Relaxed structures: P-1 Nb2Se9(010) on C2/m Ga2O3(100)

1 cell of Nb2Se9(010) on 4 of Ga2O3(100), with [001] along [021]; the film is strained by +3.2% and −1.2% in the plane and −0.6% along its normal. The learned potential PET-MAD placed the film on the substrate, for up to three pairs of terminations. DFT then relaxed up to 6 Å on each side of the interface, with the rest of the substrate held and the rest of the film rigid, and the same atoms of each slab alone.

The interface (64 Ga, 12 Nb, 96 O and 54 Se atoms), relaxed in r2SCAN+rVV10:
226
Lattice="6.0793 5.807 0 -6.0793 5.807 0 0 0 61.44" pbc="T T F"
O -4.56 4.522 6.799
O -1.52 4.522 6.799
O 1.52 4.522 6.799
O 4.559 4.522 6.799
O -4.562 7.026 6.781
O -1.522 7.026 6.781
O 1.518 7.026 6.781
O 4.557 7.026 6.781
Ga -3.042 5.777 7.058
Ga -0.002 5.777 7.058
Ga 3.038 5.777 7.058
Ga -0.002 11.584 7.058
Ga -1.52 2.866 7.659
Ga 1.519 2.866 7.659
Ga -1.52 8.673 7.659
Ga 1.519 8.673 7.659
O 0 2.854 8.72
O -3.04 8.661 8.72
O 0 8.661 8.72
O 3.039 8.661 8.72
O -3.04 5.8 8.949
O 0 5.8 8.949
O 3.04 5.8 8.949
O 0 11.607 8.949
Ga -4.559 5.769 9.963
Ga -1.52 5.769 9.963
Ga 1.52 5.769 9.963
Ga 4.559 5.769 9.963
Ga -3.042 2.958 10.669
Ga -0.002 2.958 10.669
Ga 3.038 2.958 10.669
Ga -0.002 8.765 10.669
O -1.522 4.153 10.804
O 1.518 4.153 10.804
O -1.522 9.96 10.804
O 1.518 9.96 10.804
O -1.521 1.573 10.874
O 1.519 1.573 10.874
O -1.521 7.38 10.874
O 1.519 7.38 10.874
O 0 2.749 12.693
O -3.04 8.556 12.693
O 0 8.556 12.693
O 3.04 8.556 12.693
O 0 0.141 12.781
O -3.04 5.948 12.781
O 0 5.948 12.781
O 3.04 5.948 12.781
Ga -4.559 7.16 12.861
Ga -1.52 7.16 12.861
Ga 1.52 7.16 12.861
Ga 4.559 7.16 12.861
Ga -3.04 4.341 13.668
Ga 0 4.341 13.668
Ga 3.04 4.341 13.668
Ga 0 10.148 13.668
O -1.52 4.299 14.707
O 1.52 4.299 14.707
O -1.52 10.106 14.707
O 1.52 10.106 14.707
O -1.52 1.485 14.791
O 1.52 1.485 14.791
O -1.52 7.292 14.791
O 1.52 7.292 14.791
Ga 0 1.442 15.83
Ga -3.04 7.249 15.83
Ga 0 7.249 15.83
Ga 3.04 7.249 15.83
Ga -4.559 4.431 16.637
Ga -1.52 4.431 16.637
Ga 1.52 4.431 16.637
Ga 4.559 4.431 16.637
O -3.04 5.643 16.717
O 0 5.643 16.717
O 3.04 5.643 16.717
O 0 11.45 16.717
O -3.04 3.035 16.805
O 0 3.035 16.805
O 3.04 3.035 16.805
O 0 8.842 16.805
O -1.52 4.206 18.634
O 1.52 4.206 18.634
O -1.52 10.013 18.634
O 1.52 10.013 18.634
O -1.52 1.599 18.722
O 1.52 1.599 18.722
O -1.52 7.405 18.722
O 1.52 7.405 18.722
Ga 0 2.811 18.802
Ga -3.04 8.618 18.802
Ga 0 8.618 18.802
Ga 3.04 8.618 18.802
Ga -4.559 5.799 19.61
Ga -1.52 5.799 19.61
Ga 1.52 5.799 19.61
Ga 4.559 5.799 19.61
O -3.04 5.756 20.648
O 0 5.756 20.648
O 3.04 5.756 20.648
O 0 11.563 20.648
O -3.04 2.943 20.732
O 0 2.943 20.732
O 3.04 2.943 20.732
O 0 8.749 20.732
Ga -1.52 2.9 21.771
Ga 1.52 2.9 21.771
Ga -1.52 8.707 21.771
Ga 1.52 8.707 21.771
Ga 0 0.081 22.579
Ga -3.04 5.888 22.579
Ga 0 5.888 22.579
Ga 3.04 5.888 22.579
O -4.559 4.492 22.747
O -1.52 4.492 22.747
O 1.52 4.492 22.747
O 4.559 4.492 22.747
O -4.559 7.1 22.659
O -1.52 7.1 22.659
O 1.52 7.1 22.659
O 4.559 7.1 22.659
O 0 3.088 24.63
O 3.033 3.086 24.637
O -3.043 5.661 24.559
O 0.003 5.675 24.571
O 3.028 5.668 24.572
O 0 11.463 24.559
O -3.05 3.069 24.654
O 0.002 8.878 24.656
Ga -1.526 4.276 24.751
Ga 1.515 4.291 24.759
Ga -1.521 10.082 24.754
Ga 1.518 10.08 24.756
Ga 0 1.468 25.456
Ga -3.04 7.274 25.468
Ga 0.012 7.272 25.523
Ga 3.012 7.267 25.52
O -4.563 7.243 26.484
O -1.534 7.228 26.5
O 4.569 7.231 26.478
O 1.512 7.217 26.577
O -4.559 4.392 26.702
O -1.521 4.392 26.686
O 1.511 4.377 26.715
O 4.557 4.379 26.692
Ga -0.004 10.175 27.747
Ga -3.035 4.373 27.75
Ga -0.017 4.369 27.752
Ga 3.043 4.358 27.753
Ga -1.513 1.445 28.358
Ga -4.559 7.245 28.369
Ga -1.542 7.262 28.388
Ga 1.525 7.274 28.514
O 0.007 0.199 28.649
O -0.006 2.706 28.602
O 3.089 5.983 28.647
O -3.05 8.515 28.62
O -0.033 8.513 28.568
O 3.092 8.533 28.588
O -3.055 6.002 28.658
O -0.074 5.961 28.737
Se 1.788 7.22 31.082
Se 1.111 3.488 31.173
Se -0.186 8.266 31.737
Nb -0.185 5.785 32.012
Se -1.936 3.913 32.099
Se -2.559 6.284 32.731
Se 2.745 3.158 32.84
Se -5.397 6.091 32.856
Se 4.476 6.605 32.971
Nb 0.146 2.8 33.509
Se 0.671 5.41 34.213
Se -1.098 9.392 35.037
Se 1.432 8.587 35.165
Nb 5.592 6.171 35.261
Se -1.28 2.846 35.804
Se 1.013 2.432 36.007
Se 3.242 5.327 35.993
Se -4.332 4.916 36.143
Se -0.705 6.438 37.198
Nb 0.091 8.947 37.402
Se 4.811 5.512 37.755
Se -2.13 7.856 38.355
Se 2.266 8.193 38.698
Se 1.405 4.729 39.3
Nb 0.041 7.092 39.645
Se 0.831 9.604 39.85
Se -1.617 5.318 40.91
Se -0.878 2.009 41.039
Se 1.413 1.614 41.101
Se 2.982 4.908 41.059
Nb 0.616 4.04 41.832
Se -1.295 7.468 41.877
Se 1.207 6.668 42.037
Se -0.437 10.621 43.242
Nb 0.173 1.634 43.434
Se -3.983 4.003 43.396
Se 1.668 3.666 44.227
Se -0.625 4.051 44.169
Se 3.897 6.562 44.213
Se -3.677 6.15 44.363
Se -0.05 7.673 45.418
Nb 0.746 10.182 45.622
Se -0.613 0.94 45.974
Se -1.475 9.091 46.575
Se -3.158 3.62 46.918
Se 2.06 5.963 47.52
Nb 0.696 8.326 47.864
Se -4.593 5.032 48.069
Se -0.962 6.553 49.13
Se 2.068 2.849 49.321
Se -0.223 3.244 49.259
Se 3.637 6.143 49.279
Nb 1.276 5.279 50.027
Se -0.61 8.671 50.132
Se 1.876 7.898 50.233
Se 0.065 0.218 51.069
Nb 0.761 2.925 51.679
Se 2.48 4.876 52.307
Se 0.206 5.406 52.426
Se -1.81 2.554 52.479
Se -2.648 5.174 52.468
Se -3.189 7.547 52.98
Nb -5.028 5.764 53.227
Se 0.902 9.09 53.736
Se -0.117 2.282 54.099
Se -0.526 10.522 54.891

The strained slab of P-1 Nb2Se9(010) alone (12 Nb and 54 Se atoms), relaxed in r2SCAN+rVV10:
66
Lattice="6.0793 5.807 0 -6.0793 5.807 0 0 0 38.4" pbc="T T F"
Se 1.325 6.672 6.946
Se 0.829 3.335 7.706
Se -0.055 8.141 8.09
Nb -0.306 5.661 8.601
Se -2.102 3.856 8.794
Se 2.591 3.068 9.287
Se -2.679 6.328 9.293
Se -5.541 6.023 9.446
Se 4.332 6.552 9.572
Nb 0.015 2.724 10.11
Se 0.647 5.343 10.764
Se -1.214 9.33 11.616
Se 1.312 8.531 11.743
Nb 5.476 6.122 11.851
Se -1.381 2.799 12.408
Se 0.907 2.374 12.593
Se 3.136 5.269 12.579
Se -4.438 4.858 12.729
Se -0.811 6.38 13.784
Nb -0.015 8.889 13.988
Se 4.705 5.454 14.341
Se -2.236 7.798 14.941
Se 2.16 8.135 15.284
Se 1.3 4.671 15.886
Nb -0.065 7.034 16.23
Se 0.725 9.546 16.436
Se -1.723 5.26 17.496
Se -0.984 1.951 17.625
Se 2.876 4.85 17.645
Se 1.307 1.556 17.687
Nb 0.51 3.982 18.418
Se -1.401 7.41 18.463
Se 1.101 6.61 18.623
Se -0.543 10.563 19.828
Nb 0.067 1.576 20.02
Se -4.089 3.945 19.982
Se 1.562 3.608 20.813
Se -0.731 3.993 20.755
Se 3.791 6.504 20.799
Se -3.783 6.092 20.949
Se -0.156 7.615 22.004
Nb 0.64 10.124 22.208
Se -0.719 0.882 22.56
Se -1.581 9.033 23.161
Se -3.264 3.562 23.504
Se 1.954 5.905 24.106
Nb 0.59 8.268 24.45
Se -4.699 4.974 24.655
Se -1.068 6.495 25.716
Se -0.329 3.186 25.845
Se 1.962 2.791 25.907
Se 3.531 6.085 25.865
Nb 1.17 5.221 26.613
Se -0.716 8.613 26.718
Se 1.77 7.84 26.819
Se -0.041 0.16 27.655
Nb 0.655 2.867 28.265
Se 2.374 4.818 28.893
Se 0.1 5.348 29.012
Se -1.916 2.496 29.065
Se -2.754 5.116 29.054
Se -3.295 7.489 29.566
Nb -5.133 5.705 29.813
Se 0.796 9.032 30.322
Se -0.223 2.224 30.684
Se -0.632 10.464 31.477
